Relaxed structures from a DFT study of Zr at the Σ17 (410)[001] symmetric tilt grain boundary in fcc Cu

They can include metastable forms and reference structures, such as a clean host or a free molecule. Learned potentials proposed many of the starting structures, and made any amorphous part.

A periodic cell (Cu161Zr), relaxed in r2SCAN with the first 27 atoms held:
162
Lattice="5.3635 -7.3714 0 5.3635 7.3714 0 0 0 23.923" pbc="T T T"
Cu 3.576 -4.219 0
Cu 7.151 -4.219 0
Cu 1.788 -2.368 0
Cu 5.363 -2.368 0
Cu 8.939 -2.368 0
Cu 3.576 -0.563 0
Cu 7.151 -0.563 0
Cu 5.363 3.152 0
Cu 5.363 6.808 0
Cu 5.363 -5.794 1.153
Cu 3.576 1.577 1.153
Cu 7.151 1.577 1.153
Cu 1.788 -0.205 1.53
Cu 5.363 -0.205 1.53
Cu 8.939 -0.205 1.53
Cu 3.576 -2.046 1.851
Cu 7.151 -2.046 1.851
Cu 5.363 5.325 1.851
Cu 3.576 -2.046 22.072
Cu 7.151 -2.046 22.072
Cu 5.363 5.325 22.072
Cu 1.788 -0.205 22.393
Cu 5.363 -0.205 22.393
Cu 8.939 -0.205 22.393
Cu 5.363 -5.794 22.77
Cu 3.576 1.577 22.77
Cu 7.151 1.577 22.77
Cu 5.364 -3.66 2.188
Cu 3.576 3.71 2.188
Cu 7.151 3.71 2.189
Cu 1.787 2.008 2.727
Cu 5.364 2.009 2.729
Cu 8.941 2.007 2.726
Cu 5.364 -7.179 3.198
Cu 3.578 0.19 3.199
Cu 7.151 0.19 3.2
Cu 1.791 -1.552 3.605
Cu 5.367 -1.556 3.609
Cu 8.939 -1.551 3.605
Cu 3.579 -3.254 4.017
Cu 7.152 -3.254 4.018
Cu 5.365 4.122 4.018
Cu 5.366 -4.967 4.426
Cu 3.574 2.401 4.424
Cu 7.158 2.402 4.423
Cu 5.366 0.646 4.878
Cu 1.792 0.653 4.879
Cu 8.941 0.652 4.881
Cu 3.581 -1.103 5.343
Cu 7.155 -1.104 5.344
Cu 5.367 6.277 5.335
Cu 5.369 -2.83 5.773
Cu 3.578 4.542 5.762
Cu 7.159 4.542 5.761
Cu 3.579 -4.549 6.175
Cu 7.157 -4.549 6.175
Cu 5.37 2.809 6.155
Cu 5.368 -6.268 6.593
Cu 3.585 1.092 6.59
Cu 7.153 1.091 6.591
Cu 1.794 -0.651 7.038
Cu 8.947 -0.651 7.04
Cu 5.371 -0.661 7.051
Cu 3.582 -2.411 7.515
Cu 7.162 -2.412 7.518
Cu 5.37 4.952 7.476
Cu 5.372 -4.12 7.931
Cu 3.599 3.238 7.913
Cu 7.143 3.237 7.913
Cu 5.371 1.532 8.336
Cu 1.801 1.55 8.324
Cu 8.941 1.551 8.326
Cu 3.579 -0.201 8.729
Cu 7.166 -0.2 8.73
Cu 5.372 7.176 8.722
Cu 1.757 -2.001 9.165
Cu 5.371 -2.021 9.238
Cu 8.991 -2.001 9.173
Cu 3.531 -3.716 9.755
Cu 7.213 -3.715 9.755
Cu 5.372 3.659 9.762
Cu 5.373 -5.315 10.083
Cu 3.612 2.01 10.09
Cu 7.133 2.008 10.09
Cu 5.372 0.146 10.424
Cu 1.777 0.234 10.399
Cu 8.972 0.228 10.402
Cu 3.459 -1.547 10.78
Cu 7.278 -1.545 10.779
Cu 5.384 5.805 10.804
Cu 3.59 4.198 11.95
Cu 5.376 -6.783 11.957
Zr 5.372 -3.108 11.956
Cu 3.601 0.527 11.959
Cu 7.146 0.528 11.959
Cu 1.883 2.291 11.96
Cu 5.372 2.342 11.959
Cu 8.866 2.289 11.963
Cu 7.161 4.191 11.978
Cu 3.464 -1.546 13.144
Cu 7.283 -1.549 13.141
Cu 5.369 5.804 13.114
Cu 5.372 0.149 13.496
Cu 1.774 0.232 13.52
Cu 8.97 0.232 13.518
Cu 5.373 -5.316 13.831
Cu 3.61 2.007 13.831
Cu 7.131 2.01 13.829
Cu 3.534 -3.715 14.169
Cu 7.211 -3.716 14.169
Cu 5.367 3.657 14.157
Cu 1.753 -2.003 14.75
Cu 5.374 -2.019 14.683
Cu 8.987 -2 14.754
Cu 3.577 -0.202 15.191
Cu 7.166 -0.2 15.189
Cu 5.37 7.176 15.197
Cu 5.37 1.532 15.586
Cu 1.799 1.55 15.596
Cu 8.942 1.552 15.595
Cu 5.371 -4.121 15.986
Cu 3.597 3.236 16.007
Cu 7.141 3.237 16.006
Cu 3.58 -2.411 16.404
Cu 7.162 -2.411 16.407
Cu 5.369 4.952 16.443
Cu 1.792 -0.65 16.88
Cu 5.37 -0.66 16.869
Cu 8.946 -0.648 16.883
Cu 5.369 -6.268 17.328
Cu 3.583 1.091 17.331
Cu 7.152 1.092 17.33
Cu 3.58 -4.548 17.746
Cu 7.156 -4.548 17.748
Cu 5.369 2.811 17.766
Cu 5.367 -2.831 18.148
Cu 3.578 4.543 18.159
Cu 7.158 4.543 18.16
Cu 3.58 -1.102 18.578
Cu 7.153 -1.101 18.578
Cu 5.369 6.279 18.585
Cu 5.366 0.647 19.041
Cu 1.793 0.652 19.04
Cu 8.94 0.652 19.04
Cu 5.365 -4.967 19.496
Cu 3.575 2.402 19.498
Cu 7.157 2.403 19.498
Cu 3.578 -3.252 19.905
Cu 7.152 -3.252 19.905
Cu 5.365 4.123 19.904
Cu 1.791 -1.551 20.316
Cu 5.365 -1.555 20.311
Cu 8.939 -1.55 20.316
Cu 5.364 -7.178 20.724
Cu 3.579 0.191 20.723
Cu 7.151 0.191 20.724
Cu 1.788 2.008 21.196
Cu 5.365 2.01 21.193
Cu 8.941 2.008 21.196
Cu 5.364 -3.66 21.733
Cu 3.577 3.711 21.732
Cu 7.151 3.711 21.733

A periodic cell (Cu162Zr), relaxed in r2SCAN with the first 27 atoms held:
163
Lattice="5.3635 -7.3714 0 5.3635 7.3714 0 0 0 23.923" pbc="T T T"
Cu 3.576 -4.219 0
Cu 7.151 -4.219 0
Cu 1.788 -2.368 0
Cu 5.363 -2.368 0
Cu 8.939 -2.368 0
Cu 3.576 -0.563 0
Cu 7.151 -0.563 0
Cu 5.363 3.152 0
Cu 5.363 6.808 0
Cu 5.363 -5.794 1.153
Cu 3.576 1.577 1.153
Cu 7.151 1.577 1.153
Cu 1.788 -0.205 1.53
Cu 5.363 -0.205 1.53
Cu 8.939 -0.205 1.53
Cu 3.576 -2.046 1.851
Cu 7.151 -2.046 1.851
Cu 5.363 5.325 1.851
Cu 3.576 -2.046 22.072
Cu 7.151 -2.046 22.072
Cu 5.363 5.325 22.072
Cu 1.788 -0.205 22.393
Cu 5.363 -0.205 22.393
Cu 8.939 -0.205 22.393
Cu 5.363 -5.794 22.77
Cu 3.576 1.577 22.77
Cu 7.151 1.577 22.77
Cu 5.364 -3.66 2.177
Cu 3.575 3.711 2.178
Cu 7.152 3.71 2.179
Cu 1.786 2.007 2.715
Cu 5.364 2.006 2.724
Cu 8.943 2.007 2.715
Cu 5.365 -7.185 3.189
Cu 3.579 0.186 3.193
Cu 7.15 0.187 3.193
Cu 1.795 -1.556 3.595
Cu 5.367 -1.558 3.6
Cu 8.935 -1.556 3.595
Cu 3.586 -3.258 4.003
Cu 7.146 -3.257 4.003
Cu 5.365 4.122 3.997
Cu 5.366 -4.972 4.409
Cu 3.567 2.398 4.403
Cu 7.165 2.399 4.402
Cu 1.788 0.646 4.861
Cu 5.367 0.637 4.87
Cu 8.944 0.645 4.863
Cu 3.588 -1.111 5.332
Cu 7.149 -1.111 5.334
Cu 5.368 6.263 5.316
Cu 3.564 4.534 5.739
Cu 7.173 4.534 5.738
Cu 5.369 -2.831 5.759
Cu 5.37 2.815 6.096
Cu 3.593 -4.552 6.154
Cu 7.144 -4.552 6.153
Cu 5.368 -6.281 6.573
Cu 3.573 1.084 6.555
Cu 7.167 1.084 6.557
Cu 1.79 -0.673 7.007
Cu 8.951 -0.672 7.01
Cu 5.372 -0.669 7.059
Cu 5.371 4.918 7.437
Cu 3.597 -2.414 7.513
Cu 7.148 -2.415 7.516
Cu 5.372 -4.113 7.919
Cu 3.578 3.23 7.873
Cu 7.165 3.23 7.874
Cu 5.371 1.582 8.21
Cu 1.795 1.52 8.284
Cu 8.948 1.521 8.287
Cu 3.553 -0.216 8.7
Cu 7.193 -0.215 8.702
Cu 5.373 7.128 8.689
Cu 1.74 -2.032 9.131
Cu 9.01 -2.032 9.137
Cu 5.372 -2.003 9.304
Cu 3.562 -3.76 9.718
Cu 7.184 -3.762 9.718
Cu 5.373 3.628 9.742
Cu 5.373 -5.416 9.996
Cu 3.582 2.012 10.053
Cu 7.166 2.014 10.056
Cu 5.374 0.365 10.204
Cu 1.778 0.201 10.389
Cu 8.973 0.195 10.393
Cu 3.382 -1.622 10.769
Cu 7.358 -1.621 10.766
Cu 5.384 5.783 10.802
Cu 5.378 -6.772 11.955
Zr 5.373 -3.49 11.954
Cu 5.372 -1.08 11.96
Cu 3.631 0.506 11.958
Cu 7.117 0.506 11.96
Cu 1.976 2.221 11.961
Cu 8.775 2.217 11.966
Cu 5.372 2.325 11.96
Cu 7.111 4.145 11.974
Cu 3.642 4.152 11.958
Cu 5.371 5.781 13.118
Cu 3.385 -1.62 13.156
Cu 7.363 -1.625 13.151
Cu 1.774 0.198 13.529
Cu 8.972 0.196 13.527
Cu 5.371 0.368 13.714
Cu 5.372 -5.416 13.916
Cu 3.579 2.011 13.868
Cu 7.162 2.014 13.866
Cu 3.562 -3.759 14.203
Cu 7.181 -3.762 14.204
Cu 5.367 3.626 14.181
Cu 5.374 -2.001 14.615
Cu 1.735 -2.033 14.787
Cu 9.005 -2.033 14.789
Cu 3.551 -0.216 15.22
Cu 7.193 -0.215 15.216
Cu 5.37 7.127 15.23
Cu 1.792 1.52 15.634
Cu 8.949 1.523 15.633
Cu 5.37 1.58 15.711
Cu 5.371 -4.114 15.997
Cu 3.574 3.229 16.048
Cu 7.164 3.23 16.047
Cu 3.595 -2.415 16.406
Cu 7.147 -2.414 16.409
Cu 5.369 4.919 16.482
Cu 1.788 -0.672 16.911
Cu 5.37 -0.667 16.861
Cu 8.95 -0.67 16.913
Cu 5.369 -6.281 17.347
Cu 3.57 1.084 17.365
Cu 7.166 1.084 17.363
Cu 3.593 -4.551 17.767
Cu 7.143 -4.551 17.769
Cu 5.369 2.815 17.823
Cu 5.367 -2.832 18.161
Cu 3.564 4.535 18.182
Cu 7.172 4.535 18.182
Cu 3.586 -1.109 18.588
Cu 7.147 -1.108 18.589
Cu 5.369 6.266 18.605
Cu 5.366 0.638 19.048
Cu 1.788 0.645 19.059
Cu 8.945 0.645 19.059
Cu 5.365 -4.974 19.513
Cu 3.567 2.4 19.518
Cu 7.165 2.4 19.519
Cu 3.584 -3.256 19.919
Cu 7.146 -3.255 19.919
Cu 5.365 4.123 19.924
Cu 1.795 -1.555 20.326
Cu 5.365 -1.557 20.32
Cu 8.935 -1.555 20.326
Cu 5.364 -7.184 20.735
Cu 3.579 0.188 20.729
Cu 7.15 0.187 20.73
Cu 1.786 2.008 21.207
Cu 5.365 2.007 21.198
Cu 8.942 2.007 21.207
Cu 5.364 -3.66 21.744
Cu 3.576 3.711 21.742
Cu 7.152 3.711 21.744

A periodic cell (Cu161Zr), relaxed in r2SCAN with the first 27 atoms held:
162
Lattice="5.3635 -7.3714 0 5.3635 7.3714 0 0 0 23.923" pbc="T T T"
Cu 3.576 -4.219 0
Cu 7.151 -4.219 0
Cu 1.788 -2.368 0
Cu 5.363 -2.368 0
Cu 8.939 -2.368 0
Cu 3.576 -0.563 0
Cu 7.151 -0.563 0
Cu 5.363 3.152 0
Cu 5.363 6.808 0
Cu 5.363 -5.794 1.153
Cu 3.576 1.577 1.153
Cu 7.151 1.577 1.153
Cu 1.788 -0.205 1.53
Cu 5.363 -0.205 1.53
Cu 8.939 -0.205 1.53
Cu 3.576 -2.046 1.851
Cu 7.151 -2.046 1.851
Cu 5.363 5.325 1.851
Cu 3.576 -2.046 22.072
Cu 7.151 -2.046 22.072
Cu 5.363 5.325 22.072
Cu 1.788 -0.205 22.393
Cu 5.363 -0.205 22.393
Cu 8.939 -0.205 22.393
Cu 5.363 -5.794 22.77
Cu 3.576 1.577 22.77
Cu 7.151 1.577 22.77
Cu 5.362 -3.659 2.181
Cu 3.578 3.712 2.18
Cu 7.15 3.714 2.184
Cu 1.789 2.017 2.718
Cu 5.365 2.012 2.721
Cu 8.938 2.013 2.721
Cu 5.365 -7.172 3.19
Cu 3.577 0.2 3.191
Cu 7.153 0.197 3.187
Cu 1.79 -1.543 3.603
Cu 5.367 -1.548 3.598
Cu 8.941 -1.548 3.598
Cu 3.574 -3.246 4.01
Cu 7.154 -3.248 4.006
Cu 5.367 4.126 4.01
Cu 5.36 -4.956 4.415
Cu 3.583 2.414 4.416
Cu 7.154 2.41 4.418
Cu 1.791 0.677 4.863
Cu 5.369 0.656 4.869
Cu 8.941 0.656 4.869
Cu 3.586 -1.081 5.321
Cu 7.156 -1.09 5.32
Cu 5.362 6.291 5.322
Cu 5.366 -2.815 5.747
Cu 3.583 4.555 5.748
Cu 7.156 4.559 5.753
Cu 3.567 -4.544 6.159
Cu 7.156 -4.525 6.157
Cu 5.384 2.827 6.16
Cu 5.354 -6.253 6.576
Cu 3.596 1.118 6.574
Cu 7.158 1.087 6.577
Cu 1.795 -0.605 6.996
Cu 5.373 -0.644 7.047
Cu 8.945 -0.643 7.048
Cu 3.584 -2.388 7.466
Cu 7.159 -2.369 7.472
Cu 5.371 4.983 7.465
Cu 5.333 -4.102 7.891
Cu 7.159 3.243 7.914
Cu 3.622 3.269 7.889
Cu 5.402 1.546 8.328
Cu 8.915 1.547 8.328
Cu 1.796 1.581 8.284
Cu 3.582 -0.159 8.712
Cu 5.376 7.213 8.712
Cu 7.16 -0.21 8.756
Cu 1.798 -1.946 9.058
Cu 5.305 -1.994 9.218
Cu 9.016 -1.992 9.216
Cu 7.163 -3.685 9.566
Cu 3.495 -3.676 9.757
Cu 5.462 3.696 9.752
Cu 5.304 -5.288 10.057
Cu 7.16 1.991 10.131
Cu 3.652 2.085 10.058
Cu 5.354 0.173 10.431
Cu 8.97 0.171 10.43
Cu 1.798 0.356 10.37
Cu 7.159 -1.642 10.775
Cu 3.366 -1.493 10.777
Cu 5.594 5.875 10.778
Cu 5.134 -2.941 11.672
Cu 3.82 4.42 11.655
Cu 5.37 -6.801 11.979
Zr 7.157 -4.726 12.036
Cu 7.161 0.472 11.967
Cu 3.587 0.574 11.978
Cu 8.979 2.346 11.981
Cu 5.344 2.351 11.98
Cu 7.165 4.152 12.06
Cu 7.16 -1.783 13.088
Cu 3.575 -1.599 13.112
Cu 5.375 5.766 13.11
Cu 5.382 0.136 13.5
Cu 8.936 0.136 13.502
Cu 1.796 0.166 13.525
Cu 7.158 1.985 13.808
Cu 5.325 -5.411 13.948
Cu 3.628 1.962 13.948
Cu 3.569 -3.746 14.182
Cu 5.382 3.625 14.186
Cu 7.159 -3.757 14.478
Cu 1.794 -2.052 14.716
Cu 5.367 -2.058 14.73
Cu 8.949 -2.054 14.735
Cu 3.595 -0.262 15.195
Cu 7.157 -0.273 15.158
Cu 5.359 7.109 15.195
Cu 1.795 1.47 15.635
Cu 5.412 1.485 15.617
Cu 8.901 1.487 15.616
Cu 7.156 3.203 16.005
Cu 5.322 -4.164 16.068
Cu 3.631 3.207 16.068
Cu 3.569 -2.442 16.431
Cu 5.382 4.931 16.433
Cu 7.157 -2.406 16.508
Cu 1.793 -0.695 16.884
Cu 5.371 -0.692 16.886
Cu 8.941 -0.69 16.888
Cu 5.357 -6.318 17.338
Cu 3.591 1.052 17.34
Cu 7.156 1.043 17.352
Cu 3.558 -4.585 17.774
Cu 7.156 -4.579 17.765
Cu 5.39 2.786 17.774
Cu 5.353 -2.853 18.186
Cu 3.592 4.519 18.185
Cu 7.156 4.516 18.173
Cu 3.577 -1.124 18.596
Cu 7.154 -1.115 18.621
Cu 5.369 6.248 18.595
Cu 1.79 0.628 19.041
Cu 5.364 0.623 19.056
Cu 8.945 0.623 19.056
Cu 5.362 -4.991 19.501
Cu 3.581 2.38 19.501
Cu 7.153 2.377 19.514
Cu 3.573 -3.271 19.921
Cu 7.153 -3.271 19.916
Cu 5.369 4.102 19.92
Cu 1.789 -1.565 20.322
Cu 5.362 -1.567 20.328
Cu 8.943 -1.566 20.328
Cu 5.368 -7.191 20.73
Cu 3.572 0.181 20.73
Cu 7.153 0.182 20.741
Cu 1.788 1.996 21.192
Cu 5.363 1.998 21.201
Cu 8.941 1.997 21.201
Cu 5.365 -3.666 21.738
Cu 3.575 3.705 21.739
Cu 7.152 3.707 21.74

A periodic cell (Cu161Zr), relaxed in r2SCAN with the first 27 atoms held:
162
Lattice="5.3635 -7.3714 0 5.3635 7.3714 0 0 0 23.923" pbc="T T T"
Cu 3.576 -4.219 0
Cu 7.151 -4.219 0
Cu 1.788 -2.368 0
Cu 5.363 -2.368 0
Cu 8.939 -2.368 0
Cu 3.576 -0.563 0
Cu 7.151 -0.563 0
Cu 5.363 3.152 0
Cu 5.363 6.808 0
Cu 5.363 -5.794 1.153
Cu 3.576 1.577 1.153
Cu 7.151 1.577 1.153
Cu 1.788 -0.205 1.53
Cu 5.363 -0.205 1.53
Cu 8.939 -0.205 1.53
Cu 3.576 -2.046 1.851
Cu 7.151 -2.046 1.851
Cu 5.363 5.325 1.851
Cu 3.576 -2.046 22.072
Cu 7.151 -2.046 22.072
Cu 5.363 5.325 22.072
Cu 1.788 -0.205 22.393
Cu 5.363 -0.205 22.393
Cu 8.939 -0.205 22.393
Cu 5.363 -5.794 22.77
Cu 3.576 1.577 22.77
Cu 7.151 1.577 22.77
Cu 5.367 -3.667 2.184
Cu 3.573 3.704 2.185
Cu 7.151 3.704 2.18
Cu 1.788 1.989 2.726
Cu 5.362 1.999 2.719
Cu 8.941 1.998 2.719
Cu 5.368 -7.196 3.191
Cu 3.573 0.174 3.191
Cu 7.152 0.181 3.188
Cu 1.79 -1.575 3.595
Cu 5.359 -1.57 3.594
Cu 8.948 -1.57 3.594
Cu 3.578 -3.276 4.002
Cu 7.153 -3.276 4.001
Cu 5.365 4.095 4.003
Cu 5.37 -5 4.416
Cu 3.573 2.371 4.416
Cu 7.154 2.38 4.411
Cu 1.79 0.606 4.88
Cu 5.358 0.626 4.861
Cu 8.95 0.626 4.862
Cu 3.571 -1.134 5.328
Cu 7.156 -1.134 5.291
Cu 5.377 6.237 5.33
Cu 5.365 -2.867 5.739
Cu 3.585 4.504 5.74
Cu 7.156 4.508 5.747
Cu 3.594 -4.593 6.146
Cu 7.157 -4.604 6.144
Cu 5.357 2.779 6.145
Cu 5.382 -6.33 6.59
Cu 3.568 1.041 6.589
Cu 7.156 1.046 6.553
Cu 5.383 -0.688 6.992
Cu 8.931 -0.688 6.992
Cu 1.797 -0.716 7.082
Cu 7.159 -2.462 7.422
Cu 3.596 -2.465 7.479
Cu 5.359 4.907 7.479
Cu 5.398 -4.188 7.898
Cu 3.556 3.184 7.898
Cu 7.158 3.166 7.853
Cu 5.361 1.503 8.299
Cu 8.955 1.503 8.299
Cu 1.797 1.459 8.361
Cu 3.631 -0.288 8.728
Cu 7.159 -0.231 8.699
Cu 5.326 7.083 8.724
Cu 5.457 -2.047 9.106
Cu 8.864 -2.049 9.109
Cu 1.799 -2.151 9.198
Cu 7.158 -3.77 9.744
Cu 3.603 -3.749 9.668
Cu 5.354 3.618 9.666
Cu 5.356 -5.365 10.096
Cu 3.598 2.009 10.096
Cu 7.164 2.033 10.058
Cu 5.418 0.196 10.381
Cu 8.909 0.189 10.379
Zr 1.794 -0.064 10.721
Cu 3.887 -1.713 10.826
Cu 7.158 -1.627 10.826
Cu 5.078 5.652 10.825
Cu 7.165 4.373 11.739
Cu 7.166 0.586 11.958
Cu 1.794 2.409 11.999
Cu 5.454 2.485 11.95
Cu 8.87 2.487 11.95
Cu 5.152 -6.701 12.057
Cu 3.804 0.669 12.054
Cu 3.551 4.203 12.245
Cu 5.402 -3.166 12.251
Cu 3.494 -1.495 13.098
Cu 5.469 5.873 13.095
Cu 7.161 -1.543 13.152
Cu 1.797 0.336 13.51
Cu 5.453 0.22 13.603
Cu 8.869 0.219 13.608
Cu 7.16 2.062 13.839
Cu 5.333 -5.263 13.883
Cu 3.622 2.108 13.879
Cu 7.159 -3.677 14.223
Cu 3.538 -3.649 14.179
Cu 5.417 3.721 14.179
Cu 5.334 -1.996 14.706
Cu 8.986 -1.996 14.704
Cu 1.797 -1.928 14.761
Cu 3.58 -0.149 15.186
Cu 5.376 7.221 15.185
Cu 7.158 -0.206 15.262
Cu 1.795 1.595 15.628
Cu 5.386 1.589 15.622
Cu 8.931 1.59 15.624
Cu 5.356 -4.088 16.033
Cu 3.597 3.284 16.031
Cu 7.158 3.291 16.009
Cu 3.576 -2.37 16.43
Cu 7.159 -2.39 16.43
Cu 5.377 5.001 16.429
Cu 1.794 -0.608 16.892
Cu 5.355 -0.634 16.883
Cu 8.96 -0.635 16.882
Cu 5.363 -6.248 17.341
Cu 3.586 1.124 17.341
Cu 7.157 1.126 17.35
Cu 3.575 -4.519 17.772
Cu 7.156 -4.52 17.773
Cu 5.376 2.852 17.771
Cu 5.363 -2.803 18.171
Cu 3.585 4.568 18.17
Cu 7.155 4.571 18.17
Cu 3.576 -1.077 18.596
Cu 7.156 -1.077 18.582
Cu 5.372 6.294 18.594
Cu 5.367 0.667 19.046
Cu 8.944 0.666 19.046
Cu 1.79 0.674 19.051
Cu 5.365 -4.951 19.507
Cu 3.578 2.42 19.507
Cu 7.155 2.42 19.512
Cu 3.576 -3.236 19.917
Cu 7.154 -3.234 19.913
Cu 5.367 4.134 19.916
Cu 1.789 -1.539 20.324
Cu 5.367 -1.54 20.32
Cu 8.94 -1.54 20.319
Cu 5.364 -7.169 20.729
Cu 3.576 0.202 20.73
Cu 7.153 0.2 20.727
Cu 1.789 2.02 21.205
Cu 5.364 2.015 21.2
Cu 8.941 2.016 21.201
Cu 5.363 -3.656 21.737
Cu 3.578 3.715 21.736
Cu 7.152 3.715 21.741

A periodic cell (Cu161Zr), relaxed in r2SCAN with the first 27 atoms held:
162
Lattice="5.3635 -7.3714 0 5.3635 7.3714 0 0 0 23.923" pbc="T T T"
Cu 3.576 -4.219 0
Cu 7.151 -4.219 0
Cu 1.788 -2.368 0
Cu 5.363 -2.368 0
Cu 8.939 -2.368 0
Cu 3.576 -0.563 0
Cu 7.151 -0.563 0
Cu 5.363 3.152 0
Cu 5.363 6.808 0
Cu 5.363 -5.794 1.153
Cu 3.576 1.577 1.153
Cu 7.151 1.577 1.153
Cu 1.788 -0.205 1.53
Cu 5.363 -0.205 1.53
Cu 8.939 -0.205 1.53
Cu 3.576 -2.046 1.851
Cu 7.151 -2.046 1.851
Cu 5.363 5.325 1.851
Cu 3.576 -2.046 22.072
Cu 7.151 -2.046 22.072
Cu 5.363 5.325 22.072
Cu 1.788 -0.205 22.393
Cu 5.363 -0.205 22.393
Cu 8.939 -0.205 22.393
Cu 5.363 -5.794 22.77
Cu 3.576 1.577 22.77
Cu 7.151 1.577 22.77
Cu 5.365 -3.662 2.184
Cu 3.573 3.709 2.186
Cu 7.154 3.709 2.185
Cu 1.791 2.008 2.721
Cu 5.364 2.004 2.718
Cu 8.937 2.008 2.722
Cu 5.366 -7.178 3.191
Cu 3.581 0.185 3.196
Cu 7.149 0.185 3.196
Cu 1.793 -1.554 3.601
Cu 5.365 -1.563 3.606
Cu 8.94 -1.554 3.6
Cu 3.577 -3.257 4.014
Cu 7.155 -3.258 4.013
Cu 5.366 4.107 3.997
Cu 5.366 -4.97 4.418
Cu 3.587 2.392 4.42
Cu 7.147 2.392 4.421
Cu 1.801 0.648 4.866
Cu 5.368 0.635 4.874
Cu 8.934 0.649 4.864
Cu 3.586 -1.111 5.341
Cu 7.153 -1.111 5.339
Cu 5.367 6.268 5.312
Cu 3.598 4.536 5.742
Cu 7.139 4.537 5.742
Cu 5.371 -2.841 5.773
Cu 3.556 -4.564 6.153
Cu 7.183 -4.566 6.153
Cu 5.37 2.797 6.159
Cu 5.368 -6.295 6.554
Cu 3.595 1.073 6.599
Cu 7.146 1.075 6.599
Cu 1.796 -0.627 7.025
Cu 8.945 -0.626 7.025
Cu 5.374 -0.694 7.072
Cu 3.535 -2.439 7.493
Cu 7.209 -2.439 7.493
Cu 5.371 4.979 7.451
Cu 5.372 -4.178 7.849
Cu 3.642 3.228 7.918
Cu 7.101 3.229 7.92
Cu 5.371 1.481 8.343
Cu 1.804 1.594 8.329
Cu 8.938 1.593 8.329
Cu 5.373 7.238 8.718
Cu 3.551 -0.202 8.777
Cu 7.195 -0.202 8.779
Cu 1.725 -1.959 9.133
Cu 9.024 -1.956 9.131
Zr 5.372 -2.137 9.482
Cu 3.334 -3.752 9.832
Cu 7.414 -3.751 9.827
Cu 5.37 3.675 9.781
Cu 5.376 -5.138 10.14
Cu 3.683 1.952 10.104
Cu 7.061 1.955 10.107
Cu 1.747 0.313 10.402
Cu 9.001 0.315 10.405
Cu 5.372 0.207 10.551
Cu 5.375 5.838 10.811
Cu 3.246 -1.579 10.913
Cu 7.506 -1.581 10.912
Cu 5.375 -6.756 11.968
Cu 7.201 0.55 11.995
Cu 3.54 0.552 11.996
Cu 1.819 2.388 11.999
Cu 5.37 2.355 12.009
Cu 8.924 2.383 12
Cu 5.368 -3.207 12.196
Cu 3.647 4.182 12.157
Cu 7.098 4.179 12.152
Cu 5.373 5.818 13.126
Cu 3.626 -1.584 13.171
Cu 7.116 -1.585 13.168
Cu 1.779 0.2 13.526
Cu 5.37 0.203 13.504
Cu 8.964 0.198 13.522
Cu 3.584 2.034 13.849
Cu 7.157 2.032 13.849
Cu 5.371 -5.345 13.869
Cu 3.583 -3.723 14.214
Cu 7.157 -3.723 14.215
Cu 5.372 3.667 14.191
Cu 1.795 -2.009 14.714
Cu 8.946 -2.011 14.712
Cu 5.372 -2.012 14.768
Cu 3.583 -0.193 15.197
Cu 7.156 -0.194 15.194
Cu 5.369 7.167 15.206
Cu 1.798 1.54 15.612
Cu 5.369 1.542 15.599
Cu 8.942 1.539 15.61
Cu 5.369 -4.13 16.026
Cu 3.587 3.246 16.014
Cu 7.153 3.246 16.014
Cu 3.573 -2.405 16.432
Cu 7.167 -2.407 16.432
Cu 5.369 4.964 16.425
Cu 1.793 -0.658 16.88
Cu 5.368 -0.651 16.889
Cu 8.943 -0.658 16.879
Cu 5.368 -6.279 17.338
Cu 3.581 1.094 17.339
Cu 7.154 1.094 17.338
Cu 3.578 -4.549 17.762
Cu 7.157 -4.549 17.763
Cu 5.368 2.819 17.761
Cu 5.366 -2.826 18.165
Cu 3.583 4.542 18.166
Cu 7.151 4.543 18.165
Cu 3.577 -1.098 18.59
Cu 7.155 -1.098 18.589
Cu 5.367 6.274 18.588
Cu 1.789 0.649 19.044
Cu 8.943 0.649 19.043
Cu 5.366 0.651 19.048
Cu 5.365 -4.968 19.504
Cu 3.577 2.403 19.502
Cu 7.154 2.402 19.501
Cu 3.576 -3.251 19.91
Cu 7.152 -3.251 19.911
Cu 5.366 4.12 19.91
Cu 1.788 -1.552 20.318
Cu 5.364 -1.551 20.319
Cu 8.941 -1.552 20.318
Cu 5.364 -7.179 20.729
Cu 3.576 0.193 20.727
Cu 7.154 0.192 20.727
Cu 1.789 2.007 21.197
Cu 5.365 2.01 21.198
Cu 8.939 2.008 21.197
Cu 5.364 -3.66 21.736
Cu 3.576 3.711 21.735
Cu 7.151 3.711 21.735
